Relaxed surfaces of In11Ni9Rb2 (R-3m)

Miller indices refer to the conventional cell with roughly a = 5.2 Å, c = 57.6 Å. A slab's termination, or an adsorbate's site, needn't be the most stable one. Unless it was free, the lattice is the bulk crystal's, which may come from another functional.

A (0001) slab (11 In, 9 Ni and 2 Rb atoms), relaxed in r2SCAN+rVV10:
22
Lattice="5.2027 0 0 -2.6014 4.5057 0 0 0 33.0902" pbc="T T F"
Rb 0 0 7.838
In 2.601 1.502 10.059
In 0 3.004 10.06
In 0 0 12.21
Ni 2.601 0.001 12.248
Ni 1.301 2.252 12.248
Ni 3.901 2.252 12.248
In 2.601 1.502 14.391
In 0 3.004 14.391
In 0 0 16.545
Ni 2.601 0 16.545
Ni -1.301 2.253 16.545
Ni 1.301 2.253 16.545
In 2.601 1.502 18.7
In 0 3.004 18.699
Ni -1.3 2.253 20.843
Ni 1.3 2.253 20.843
Ni 0 4.505 20.843
In 0 0 20.881
In 2.601 1.502 23.031
In 0 3.004 23.031
Rb 0 0 25.252

A (01-12) slab (33 In, 27 Ni and 6 Rb atoms), relaxed in r2SCAN+rVV10 with the first 22 atoms held:
66
Lattice="5.2027 0 0 0 19.4762 0 0 0 28.7726" pbc="T T F"
Ni 0 18.781 12.402
In 2.601 18.781 12.402
In 0 12.136 12.884
Ni 0 3.554 13.065
In 2.601 3.593 13.071
In 0 16.419 13.553
Rb 2.601 7.797 13.727
Ni 1.3 14.185 13.964
Ni 3.902 14.185 13.964
In 0 1.205 14.218
In 2.601 11.908 14.369
Ni 1.301 18.434 14.628
Ni 3.902 18.434 14.628
In 0 5.483 14.886
In 2.601 16.187 15.037
Ni 1.301 3.206 15.291
Ni 3.902 3.206 15.291
Rb 0 9.594 15.528
In 2.601 0.973 15.702
In 0 13.798 16.184
Ni 2.601 13.837 16.191
In 2.601 5.256 16.371
Rb 0 7.713 8.032
In 0 19.467 7.956
Ni 2.601 19.384 8.147
In 0 4.157 8.615
In 2.601 12.987 8.589
Ni 2.601 4.336 8.776
In 2.601 17.012 9.01
In 2.601 1.965 9.604
Ni 1.298 14.896 9.658
Ni 3.905 14.896 9.658
In 0 12.571 9.846
Ni 1.323 19.142 10.186
Ni 3.88 19.142 10.186
In 2.601 6.268 10.37
In 0 16.934 10.556
Ni 1.303 3.912 10.869
Ni 3.9 3.912 10.869
Rb 2.601 10.101 10.906
In 0 1.67 11.24
Ni 0 14.549 11.73
In 2.601 14.472 11.799
In 0 5.989 11.878
In 0 18.069 16.783
Ni 2.601 18.073 16.864
In 2.601 11.424 17.412
Ni 2.601 2.831 17.54
In 0 2.907 17.459
In 2.601 15.709 18.04
Rb 0 7.282 18.365
Ni 1.29 13.497 18.398
Ni 3.913 13.497 18.398
In 2.601 0.438 18.732
In 0 11.153 18.929
Ni 1.253 17.721 18.962
Ni 3.95 17.721 18.962
In 2.601 4.783 19.416
Ni 1.29 2.465 19.612
Ni 3.913 2.465 19.612
In 0 15.569 19.634
In 0 0.257 20.045
Ni 0 13.172 20.457
In 2.601 13.297 20.643
In 0 4.379 20.683
Rb 2.601 9.73 21.232

A (10-11) slab (33 In, 27 Ni and 6 Rb atoms), relaxed in r2SCAN+rVV10 with the first 26 atoms held:
66
Lattice="5.2027 0 0 -2.6014 19.3017 0 0 0 29.0411" pbc="T T F"
Ni 0 4.638 12.107
In 2.601 4.678 12.104
Ni 0 0.351 12.442
In 2.601 0.351 12.442
In 0 15.325 12.78
Ni 2.601 15.365 12.777
Rb 0 11.083 13.111
In 0 6.935 13.435
In 0 2.618 13.772
In 2.601 17.619 14.107
Ni 1.301 4.813 14.354
Ni 3.902 4.813 14.354
In 2.601 13.297 14.445
Ni 1.301 0.526 14.688
Ni 3.902 0.526 14.688
In 2.601 7.056 14.932
Ni -1.301 15.54 15.022
Ni 1.301 15.54 15.022
In 2.601 2.734 15.269
In 0 17.736 15.605
In 0 13.418 15.941
Rb 0 9.27 16.265
In 0 5.028 16.596
Ni 2.601 4.988 16.599
In 0 0.701 16.934
Ni 2.601 0.701 16.934
Rb 2.602 11.336 7.741
In -2.601 19.299 7.956
Ni 2.601 0.061 8.152
In 2.601 14.986 8.302
Ni 0 14.86 8.47
In 2.602 6.383 9.01
In 2.602 2.363 9.183
In 0 17.194 9.43
Ni 1.284 4.422 9.967
Ni 3.919 4.422 9.967
In 0 12.841 9.963
Ni 1.325 0.153 10.203
Ni 3.878 0.153 10.203
In 0 6.715 10.346
Ni -1.301 15.174 10.563
Ni 1.301 15.174 10.563
In 0 2.33 10.745
In 2.601 17.382 11.097
In 2.602 13.036 11.432
Rb 2.601 9.071 11.472
In 2.601 15.674 17.209
Ni 0 15.752 17.297
Rb 2.601 11.3 17.927
In 2.601 7.293 17.971
In 2.601 2.977 18.299
In 0 18.044 18.674
Ni 1.294 5.157 18.824
Ni 3.909 5.157 18.824
In -0.001 13.687 19.034
Ni 1.265 0.913 19.106
Ni 3.938 0.913 19.106
Ni -1.319 15.962 19.392
Ni 1.319 15.962 19.392
In 0 7.471 19.459
In 0 3.021 19.903
In 2.601 18.127 20.016
In 2.601 13.999 20.383
Ni 0 5.376 20.881
In 2.601 5.308 21.074
Rb 2.601 8.981 21.643

A (02-21) slab (55 In, 45 Ni and 10 Rb atoms), relaxed in r2SCAN+rVV10 with the first 44 atoms held:
110
Lattice="5.2027 0 0 -2.6014 38.5156 0 0 0 28.1592" pbc="T T F"
In 0 25.594 11.955
Rb 0 29.751 12.117
Ni 1.3 14.785 12.284
Ni 3.902 14.785 12.284
In 0 34.003 12.283
Ni 2.601 34.043 12.285
Ni 1.301 19.082 12.452
Ni 3.902 19.082 12.452
In 0 38.34 12.452
Ni 2.601 38.34 12.452
Ni 0 4.121 12.62
In 2.601 4.161 12.622
Ni -1.301 23.379 12.62
Ni 1.301 23.379 12.62
Rb 2.601 8.413 12.787
In 2.601 12.57 12.95
In 2.601 16.897 13.119
In 2.601 21.208 13.287
In 2.601 25.54 13.456
In 2.601 31.794 13.7
In 2.601 36.126 13.869
In 0 1.921 14.037
In 0 6.248 14.206
Rb 0 10.406 14.368
In 0 14.657 14.534
Ni 2.601 14.697 14.536
Ni -1.301 33.955 14.536
Ni 1.301 33.955 14.536
In 0 18.994 14.703
Ni 2.601 18.994 14.703
Ni -1.301 38.252 14.703
Ni 1.301 38.252 14.703
Ni 1.301 4.034 14.871
Ni 3.902 4.034 14.871
In 0 23.331 14.873
Ni 2.601 23.291 14.871
Rb 0 27.583 15.039
In 0 31.74 15.201
In 0 36.067 15.37
In 2.601 1.862 15.538
In 2.601 6.194 15.707
In 2.601 12.449 15.951
In 2.601 16.781 16.12
In 2.601 21.091 16.288
Rb 0 7.279 7.053
In 2.601 38.495 7.956
In 0 4.024 8.138
Ni 0 38.442 8.153
Ni 2.601 4.381 8.271
In 0 32.148 9.313
In 0 36.189 9.285
In 2.601 2.129 9.38
Rb 2.601 10.949 9.387
In 2.601 6.526 9.613
Rb 2.601 26.922 9.58
In 2.601 14.787 10.025
Ni -1.323 34.161 10.142
Ni 1.323 34.161 10.142
Ni 0 14.714 10.193
In 2.601 19.152 10.172
Ni -1.28 38.439 10.21
Ni 1.28 38.439 10.21
In 2.601 23.341 10.339
Ni 1.306 4.231 10.393
Ni 3.896 4.231 10.393
Ni 0 19.157 10.355
Ni 0 23.538 10.509
In 2.601 31.872 10.599
In 2.601 36.287 10.835
In 0 2.04 11.035
In 0 6.39 11.161
In 0 16.923 11.447
In 0 12.546 11.475
In 0 21.293 11.635
In 2.601 25.381 16.536
In 2.601 33.802 16.715
Ni 1.292 14.624 16.757
Ni 3.911 14.624 16.757
Ni 0 33.869 16.799
Ni 1.284 18.907 16.865
Ni 3.919 18.907 16.865
In 2.601 38.163 16.888
Ni -1.292 23.16 17.04
Ni 1.292 23.16 17.04
Ni 0 38.159 16.972
Ni 2.601 3.922 17.147
In 0 3.995 17.06
Rb 0 8.432 17.438
In 0 12.351 17.533
In 0 16.833 17.729
In 0 21.009 17.702
In 0 25.166 17.955
In 0 31.529 18.19
In 0 35.982 18.437
In 2.601 1.693 18.611
In 2.601 6.086 18.778
Ni 0 14.535 18.824
Ni -1.294 33.809 18.895
Ni 1.294 33.809 18.895
In 2.601 14.645 18.996
Rb 2.601 28.099 19.035
Ni -1.36 38.07 19.1
Ni 1.36 38.07 19.1
Ni 1.29 3.81 19.248
Ni 3.913 3.81 19.248
In 2.601 31.727 19.487
In 2.601 35.876 19.771
In 0 1.674 19.958
Rb 2.601 11.144 19.961
In 0 5.832 20.094

A (11-20) slab (44 In, 36 Ni and 8 Rb atoms), relaxed in r2SCAN+rVV10 with the first 38 atoms held:
88
Lattice="9.0114 0 0 3.0038 19.2431 0 0 0 26.3061" pbc="T T F"
Ni 0 0 11.852
In 4.506 0 11.852
In 1.502 2.157 11.852
In 7.509 2.157 11.852
In 4.506 4.34 11.852
Ni 9.012 4.3 11.852
In 1.502 6.492 11.852
In 7.509 6.487 11.852
Rb 4.506 8.595 11.852
Rb 7.509 10.648 11.852
In 4.506 12.756 11.852
In 10.513 12.751 11.852
Ni 3.003 14.943 11.852
In 7.509 14.903 11.852
In 4.506 17.086 11.852
In 10.513 17.086 11.852
Ni 2.253 0 13.153
Ni 6.759 0 13.153
Ni 2.253 4.3 13.153
Ni 6.758 4.3 13.153
Ni 5.257 14.943 13.153
Ni 9.763 14.943 13.153
In 0 0 14.454
Ni 4.506 0 14.454
In 3.004 2.157 14.454
In 6.008 2.157 14.454
Ni 4.506 4.3 14.454
In 9.011 4.34 14.454
In 3.004 6.487 14.454
In 6.008 6.492 14.454
Rb 9.011 8.595 14.454
Rb 3.004 10.648 14.454
In 6.008 12.751 14.454
In 9.011 12.756 14.454
In 3.004 14.903 14.454
Ni 7.509 14.943 14.454
In 6.008 17.086 14.454
In 9.011 17.086 14.454
Ni 6.822 4.295 8.324
Ni 9.866 14.979 8.312
Ni 5.209 19.231 8.327
Rb 3.345 10.957 8.481
Rb 8.917 8.392 8.59
In 6.024 2.015 9.122
In 2.985 2.256 9.13
In 9.147 12.682 9.111
In 6.032 16.977 9.147
In 9.073 17.259 9.085
In 9.135 4.261 9.236
In 3.008 6.311 9.198
In 5.948 6.502 9.229
In 3.147 15.005 9.238
In 11.901 19.234 9.229
Ni 4.409 0.003 9.321
Ni 4.599 4.246 9.329
In 6.219 12.949 9.323
Ni 7.682 15.02 9.331
Ni 2.229 -0.001 10.582
Ni 6.742 0.005 10.559
Ni 2.271 4.27 10.562
Ni 6.788 4.278 10.591
Ni 5.283 14.973 10.561
Ni 9.801 14.959 10.592
Ni 2.236 0.005 15.747
Ni 6.735 -0.001 15.724
Ni 2.282 4.278 15.716
Ni 6.777 4.27 15.744
Ni 5.295 14.959 15.714
Ni 9.789 14.973 15.745
Ni 8.915 0.003 16.985
Ni 9.105 4.246 16.977
In 10.724 12.949 16.983
Ni 3.176 15.02 16.976
In 4.629 4.261 17.07
In 7.514 6.311 17.108
In 1.442 6.502 17.077
In 7.653 15.005 17.068
In 7.395 19.234 17.077
In 1.519 2.015 17.184
In 7.49 2.256 17.176
In 4.641 12.682 17.195
In 10.537 16.977 17.159
In 4.568 17.259 17.221
Rb 4.412 8.392 17.716
Rb 7.851 10.957 17.825
Ni 2.316 4.295 17.982
Ni 5.361 14.979 17.994
Ni 9.714 19.231 17.979

A (10-14) slab (33 In, 27 Ni and 6 Rb atoms), relaxed in r2SCAN+rVV10 with the first 26 atoms held:
66
Lattice="5.2027 0 0 0 20.1591 0 0 0 29.8021" pbc="T T F"
In 2.601 3.955 12.251
In 0 17.474 12.751
Ni 2.601 17.474 12.751
In 2.601 10.834 13.25
In 2.601 19.98 13.541
Ni 1.3 2.091 13.62
Ni 3.902 2.091 13.62
In 0 4.407 13.683
In 0 13.331 14.044
Ni 2.601 13.369 14.032
Rb 2.601 6.862 14.49
In 2.601 15.863 14.827
Ni 1.301 18.145 14.901
Ni 3.902 18.145 14.901
In 0 0.268 14.975
Rb 0 9.269 15.312
Ni 0 2.762 15.77
In 2.601 2.8 15.758
In 2.601 11.724 16.119
Ni 1.301 14.04 16.182
Ni 3.902 14.04 16.182
In 0 16.31 16.261
In 0 5.297 16.552
Ni 0 18.816 17.052
In 2.601 18.816 17.052
In 0 12.176 17.551
In 0 2.586 8.239
In 2.601 16.158 8.452
Ni 0 16.278 8.624
Rb 2.601 9.064 9.135
In 0 18.755 9.129
In 2.601 3.142 9.366
Ni 1.312 0.781 9.466
Ni 3.89 0.781 9.466
In 2.601 12.387 9.676
Ni 0 12.014 9.878
Rb 0 5.856 10.325
In 0 14.466 10.385
Ni 1.278 16.81 10.608
Ni 3.925 16.81 10.608
In 2.601 19.042 10.65
Ni 2.601 1.402 11.473
In 0 1.483 11.526
In 0 10.262 11.694
Ni 1.293 12.693 11.911
Ni 3.91 12.693 11.911
In 2.601 14.978 11.959
In 0 1.165 17.864
Ni 1.311 3.431 17.895
Ni 3.892 3.431 17.895
In 2.601 5.838 18.11
Ni 0 14.744 18.342
In 2.601 14.663 18.276
Ni 1.335 19.482 19.126
Ni 3.867 19.482 19.126
In 0 17.274 19.182
In 2.601 1.541 19.443
Rb 2.601 10.34 19.52
Ni 2.601 4.021 19.9
In 0 3.7 20.123
Ni 1.305 15.387 20.346
Ni 3.898 15.387 20.346
In 0 13.04 20.444
Rb 0 7.053 20.544
In 2.601 17.632 20.472
In 2.601 13.594 21.598

A (02-21) slab (55 In, 45 Ni and 10 Rb atoms), relaxed in r2SCAN+rVV10 with the first 32 atoms held:
110
Lattice="5.2027 0 0 -2.6014 38.5156 0 0 0 26.9116" pbc="T T F"
Rb 2.601 8.413 11.54
In 2.601 12.57 11.702
In 2.601 16.897 11.871
In 2.601 21.208 12.039
In 2.601 25.54 12.208
In 2.601 31.794 12.452
In 2.601 36.126 12.621
In 0 1.921 12.79
In 0 6.248 12.958
Rb 0 10.406 13.121
In 0 14.657 13.287
Ni 2.601 14.697 13.288
Ni -1.301 33.955 13.288
Ni 1.301 33.955 13.288
In 0 18.994 13.456
Ni 2.601 18.994 13.456
Ni -1.301 38.252 13.456
Ni 1.301 38.252 13.456
Ni 1.301 4.034 13.624
Ni 3.902 4.034 13.624
In 0 23.331 13.625
Ni 2.601 23.291 13.623
Rb 0 27.583 13.791
In 0 31.74 13.953
In 0 36.067 14.122
In 2.601 1.862 14.29
In 2.601 6.194 14.459
In 2.601 12.449 14.703
In 2.601 16.781 14.872
In 2.601 21.091 15.041
In 2.601 25.418 15.21
Rb 2.601 29.576 15.372
Rb 2.601 10.867 8.056
In 0 32.15 8.07
Rb 2.601 26.844 8.182
In 0 36.31 8.207
In 2.601 2.093 8.37
In 2.601 6.262 8.536
In 2.601 14.751 8.804
Ni -1.293 34.172 8.909
Ni 1.293 34.172 8.909
Ni 0 14.706 8.964
In 2.601 19.171 8.954
Ni 0 19.157 9.126
In 2.601 23.362 9.141
Ni -1.247 38.431 9.055
Ni 1.247 38.431 9.055
Ni 1.314 4.175 9.236
Ni 3.889 4.175 9.236
Ni 0 23.557 9.284
In 2.601 31.895 9.38
In 2.601 36.287 9.549
In 0 2.014 9.711
In 0 6.394 9.866
In 0 12.521 10.195
In 0 16.912 10.209
In 0 21.303 10.401
In 0 25.665 10.644
Rb 0 29.552 10.723
Ni 2.601 34.059 11.013
Ni 1.298 14.775 11.066
Ni 3.905 14.775 11.066
In 0 33.993 11.096
Ni -1.283 19.075 11.217
Ni 1.283 19.075 11.217
Ni 2.601 38.344 11.18
Ni 0 4.112 11.345
In 0 38.341 11.266
In 2.601 4.15 11.431
Ni -1.298 23.386 11.402
Ni 1.298 23.386 11.402
Ni 1.298 14.603 15.509
Ni 3.905 14.603 15.509
In 2.601 33.839 15.48
Ni 0 33.877 15.567
In 2.601 38.163 15.645
Ni 1.283 18.913 15.695
Ni 3.919 18.913 15.695
Ni 0 38.16 15.732
In 0 3.996 15.816
Ni -1.298 23.213 15.846
Ni 1.298 23.213 15.846
Ni 2.601 3.93 15.899
Rb 0 8.437 16.189
In 0 12.324 16.268
In 0 16.686 16.511
In 0 21.077 16.702
In 0 25.468 16.717
In 0 31.595 17.045
In 0 35.975 17.201
In 2.601 1.701 17.362
In 2.601 6.094 17.532
Ni 0 14.432 17.628
Ni -1.314 33.814 17.676
Ni 1.314 33.814 17.676
In 2.601 14.626 17.77
Ni 0 18.831 17.786
Ni 0 23.283 17.947
Ni -1.355 38.073 17.857
Ni 1.355 38.073 17.857
Ni 1.293 3.816 18.002
Ni 3.91 3.816 18.002
In 2.601 18.817 17.958
In 2.601 23.238 18.107
In 2.601 31.726 18.375
In 2.601 35.895 18.541
In 0 1.678 18.705
Rb 2.601 11.145 18.729
In 0 5.838 18.841
Rb 2.601 27.121 18.856

A (20-25) slab (55 In, 45 Ni and 10 Rb atoms), relaxed in r2SCAN+rVV10 with the first 50 atoms held:
110
Lattice="5.2027 0 0 -2.6014 39.2121 0 0 0 28.9352" pbc="T T F"
In 2.601 18.208 12.048
In 2.601 33.42 12.141
Ni 0 0.863 12.372
In 2.601 0.863 12.372
Ni -1.301 20.469 12.372
Ni 1.301 20.469 12.372
In 0 7.518 12.604
In 0 22.73 12.696
In 2.601 13.953 12.878
Rb 2.601 29.336 12.937
Ni 1.301 16.248 13.196
Ni 3.902 16.248 13.196
In 0 35.815 13.203
Ni 2.601 35.854 13.196
In 0 3.268 13.433
In 0 18.496 13.522
Ni 1.301 5.515 13.76
Ni 3.902 5.515 13.76
Ni 0 25.121 13.76
In 2.601 25.16 13.752
Rb 0 31.639 14.018
In 2.601 7.81 14.077
In 2.601 38.246 14.259
In 0 14.246 14.352
Ni 1.301 1.294 14.583
Ni 3.902 1.294 14.583
Ni 0 20.9 14.583
In 2.601 20.9 14.583
In 0 27.555 14.815
In 2.601 3.555 14.907
Rb 0 10.162 15.149
In 2.601 33.991 15.09
In 2.601 16.641 15.415
Ni 0 16.68 15.407
Ni -1.301 36.286 15.407
Ni 1.301 36.286 15.407
In 0 23.305 15.644
In 0 38.533 15.734
Ni 2.601 5.946 15.971
In 0 5.986 15.963
Ni -1.301 25.553 15.971
Ni 1.301 25.553 15.971
Rb 2.601 12.464 16.229
In 2.601 27.847 16.288
In 0 19.071 16.471
In 0 34.283 16.563
In 0 1.726 16.795
Ni 2.601 1.726 16.795
Ni -1.301 21.332 16.795
Ni 1.301 21.332 16.795
Rb 0 26.934 7.644
In 0 0.023 7.954
Ni 2.601 0.111 8.147
In 2.601 6.579 8.467
In 2.601 34.917 8.795
In 2.601 2.523 8.909
Rb 2.601 31.09 8.985
Ni 0 34.871 8.974
In 0 23.992 9.424
Ni 1.289 4.652 9.488
Ni 3.914 4.652 9.488
Ni 2.601 24.362 9.478
In 0 7.01 9.642
In 0 37.302 9.65
In 0 19.994 10.132
Ni 1.328 0.419 10.168
Ni 3.875 0.419 10.168
Ni 2.601 20.028 10.317
In 2.601 26.76 10.303
Rb 0 12.977 10.407
In 0 2.639 10.454
In 0 33.056 10.707
Rb 2.601 9.568 10.835
In 0 16.319 10.902
Ni -1.302 35.428 11.009
Ni 1.302 35.428 11.009
Ni 2.601 15.849 11.139
In 2.601 22.414 11.075
In 2.601 37.677 11.292
Ni 0 5.063 11.548
In 2.601 5.131 11.612
Ni -1.309 24.701 11.569
Ni 1.309 24.701 11.569
In 0 26.977 11.796
In 2.601 8.413 17.11
In 2.601 23.491 17.276
In 0 14.844 17.385
Ni 1.3 17.148 17.525
Ni 3.902 17.148 17.525
Ni 0 36.75 17.629
In 2.601 36.674 17.559
In 2.601 4.1 17.928
In 2.601 19.366 17.879
Ni 2.601 25.917 18
Ni 1.311 6.31 18.1
Ni 3.892 6.31 18.1
In 0 25.556 18.215
In 0 8.466 18.424
Rb 2.601 32.298 18.365
In 2.601 15.29 18.658
Rb 0 28.909 18.713
In 0 39.17 18.744
Ni 1.256 2.145 18.941
Ni 3.947 2.145 18.941
In 0 4.4 19.267
In 0 34.837 19.538
Ni -1.306 37.172 19.692
Ni 1.306 37.172 19.692
In 0 0.173 20.089
In 2.601 35.265 20.758

A (11-23) slab (55 In, 45 Ni and 10 Rb atoms), relaxed in r2SCAN+rVV10 with the first 40 atoms held:
110
Lattice="9.0114 0 0 -1.5019 19.4182 0 0 0 28.6521" pbc="T T F"
In 3.004 1.441 12.106
In 6.008 1.44 12.106
In 0 3.604 12.398
Ni 4.506 3.565 12.393
Ni 0.751 14.285 12.529
Ni 5.257 14.285 12.53
In 3.004 5.732 12.686
In 6.008 5.736 12.687
Rb 0 7.821 12.968
Ni 0.751 18.547 13.106
Ni 5.257 18.547 13.106
Rb 3.004 9.855 13.243
In 0 11.944 13.526
In 6.008 11.939 13.525
Ni 2.253 3.39 13.682
Ni 6.758 3.39 13.682
In 3.004 14.072 13.813
Ni 7.509 14.111 13.819
In 0 16.235 14.106
In 6.008 16.235 14.106
In 3.004 18.373 14.395
Ni 7.509 18.373 14.395
In 1.502 1.092 14.684
In 7.509 1.092 14.684
Ni 0 3.216 14.971
In 4.506 3.256 14.976
Ni 0.751 13.937 15.108
Ni 5.257 13.937 15.107
In 1.502 5.388 15.264
In 7.509 5.383 15.264
Rb 4.506 7.472 15.546
Ni 0.751 18.198 15.684
Ni 5.257 18.198 15.684
Rb 7.509 9.507 15.821
In 1.502 11.591 16.103
In 4.506 11.595 16.104
Ni 2.253 3.042 16.26
Ni 6.758 3.042 16.26
In 7.509 13.723 16.391
Ni 3.003 13.763 16.397
Rb 2.951 11.244 7.209
Ni 0.692 19.138 8.237
Ni 5.304 19.138 8.229
In 0.006 12.859 8.321
In 6.02 12.777 8.368
Ni 2.185 4.201 8.848
Ni 6.797 4.169 8.827
In 3.004 14.893 8.781
Ni 7.493 14.799 8.89
In -0.004 16.834 8.864
In 5.985 16.835 8.862
In 3 19.032 9.216
Ni 7.505 19.044 9.289
In 1.496 1.824 9.398
In 7.505 1.816 9.395
Rb 4.397 7.786 9.61
In 4.497 3.906 9.793
Ni -0.017 3.932 9.867
Ni 5.232 14.637 9.972
Ni 0.77 14.655 9.979
In 7.518 6.168 10.144
In 1.373 6.16 10.196
Rb 7.692 10.038 10.243
Ni 0.732 18.893 10.541
Ni 5.27 18.897 10.539
In 4.504 12.23 10.914
In 1.543 12.271 10.922
Ni 2.245 3.724 11.125
Ni 6.761 3.721 11.122
In 7.509 14.344 11.309
Ni 3.015 14.443 11.296
In 1.517 16.596 11.543
In 4.501 16.597 11.539
Ni 3.004 18.729 11.832
In 7.508 18.706 11.837
In 1.507 15.889 16.683
In 4.499 15.889 16.687
Ni 3.004 18.017 16.905
In 7.51 18.02 16.913
In 3.018 0.735 17.212
In 5.984 0.736 17.209
Ni 4.494 2.885 17.505
In 0 2.954 17.498
Ni 0.754 13.625 17.672
Ni 5.263 13.62 17.668
In 5.984 5.027 17.888
In 2.99 5.064 17.898
Ni 0.762 17.847 18.264
Ni 5.25 17.848 18.269
Rb -0.181 7.293 18.589
In 6.156 11.255 18.63
In 0.011 11.227 18.701
Ni 2.278 2.632 18.84
Ni 6.736 2.617 18.836
In 3.015 13.483 19.008
Ni 7.536 13.487 18.951
Rb 3.142 9.554 19.129
In 6.003 15.646 19.368
In 0.04 15.661 19.399
Ni 7.515 17.72 19.387
In 3.005 17.861 19.475
In 1.533 0.341 19.82
In 7.499 0.344 19.815
Ni 0.013 2.395 19.924
Ni 5.345 13.267 19.947
In 4.504 2.249 19.994
Ni 0.703 13.297 19.968
In 1.473 4.447 20.443
In 7.527 4.381 20.477
Rb 4.548 5.953 21.534

A (20-25) slab (55 In, 45 Ni and 10 Rb atoms), relaxed in r2SCAN+rVV10 with the first 44 atoms held:
110
Lattice="5.2027 0 0 -2.6014 39.2121 0 0 0 26.7736" pbc="T T F"
Rb 0 29.913 11.301
In 2.601 6.084 11.36
In 2.601 36.52 11.542
In 0 12.52 11.634
Ni 0 19.175 11.866
In 2.601 19.175 11.866
Ni -1.301 38.781 11.866
Ni 1.301 38.781 11.866
In 0 25.829 12.098
In 2.601 1.829 12.19
Rb 0 8.436 12.431
In 2.601 32.265 12.372
In 2.601 14.915 12.697
Ni 0 14.954 12.69
Ni -1.301 34.56 12.689
Ni 1.301 34.56 12.689
In 0 21.579 12.927
In 0 36.807 13.016
In 0 4.26 13.246
Ni 2.601 4.221 13.253
Ni -1.301 23.827 13.254
Ni 1.301 23.827 13.254
Rb 2.601 10.739 13.512
In 2.601 26.121 13.571
In 0 17.345 13.753
In 0 32.557 13.846
In 0 0 14.077
Ni 2.601 0 14.077
Ni -1.301 19.606 14.077
Ni 1.301 19.606 14.077
In 2.601 6.655 14.309
In 2.601 21.867 14.401
In 0 13.091 14.583
Rb 0 28.474 14.642
Ni 1.3 15.385 14.901
Ni 3.902 15.385 14.901
Ni 0 34.991 14.901
In 2.601 34.952 14.908
In 2.601 2.405 15.138
In 2.601 17.633 15.227
Ni 1.3 4.652 15.465
Ni 3.902 4.652 15.465
In 0 24.297 15.457
Ni 2.601 24.258 15.464
Rb 2.601 6.011 7.141
In 0 31.79 7.813
Rb 2.601 27.782 8.239
In 0 14.038 8.3
Ni -1.333 33.863 8.424
Ni 1.333 33.863 8.424
Rb 0 10.147 8.526
Ni 2.601 14.075 8.497
In 2.601 20.665 8.515
In 2.601 36.126 8.455
In 2.601 3.077 8.925
Ni 0 3.447 8.981
Ni -1.365 22.894 8.999
Ni 1.365 22.894 8.999
In 0 25.088 9.038
In 2.601 16.535 9.195
In 2.601 31.713 9.306
In 0 38.324 9.594
Ni 1.334 18.738 9.728
Ni 3.869 18.738 9.728
Ni 2.601 38.271 9.74
In 0 5.849 9.799
In 0 20.946 9.937
In 2.601 12.178 10.179
Ni 1.301 14.54 10.501
Ni 3.901 14.54 10.501
In 0 34.177 10.539
Ni 2.601 34.163 10.466
In 0 1.481 10.553
In 0 16.766 10.763
Ni 0 23.389 11.029
Ni 1.292 3.803 11.063
Ni 3.91 3.803 11.063
In 2.601 23.554 11.087
In 0 7.023 15.703
In 0 37.428 15.991
In 2.601 13.453 16.219
In 0 19.956 16.232
Ni 1.278 0.433 16.279
Ni 3.925 0.433 16.279
Ni 2.601 20.013 16.306
In 2.601 26.653 16.638
In 0 2.75 16.802
In 0 33.013 16.798
Ni -1.263 35.415 16.993
Ni 1.263 35.415 16.993
Ni 2.601 15.9 17.08
In 0 16.084 17.069
Rb 2.601 9.438 17.206
In 2.601 22.407 17.411
Ni 0 5.171 17.496
In 2.601 37.535 17.547
Ni -1.283 24.579 17.612
Ni 1.283 24.579 17.612
In 2.601 5.143 17.698
In 0 26.767 17.989
In 2.601 33.525 18.019
Ni 0 0.729 18.303
In 2.601 18.129 18.282
Ni -1.287 20.403 18.345
Ni 1.287 20.403 18.345
Rb 2.601 29.903 18.393
In 2.601 0.832 18.488
In 0 22.623 18.789
In 0 7.176 18.875
Rb 0 13.177 18.949
